Relaxed surfaces of MoSe2 (P63/mmc)

Miller indices refer to the conventional cell with roughly a = 3.3 Å, c = 13.3 Å. A slab's termination, or an adsorbate's site, needn't be the most stable one. Unless it was free, the lattice is the bulk crystal's, which may come from another functional.

A (0001) slab (2 Mo and 4 Se atoms), relaxed in r2SCAN+rVV10:
6
Lattice="3.3092 0 0 -1.6546 2.8659 0 0 0 24.5024" pbc="T T F"
Se 0 1.911 7.29
Mo 0 0 8.945
Se 0 1.911 10.601
Se 1.655 0.955 13.902
Mo 0 0 15.557
Se 1.655 0.955 17.212
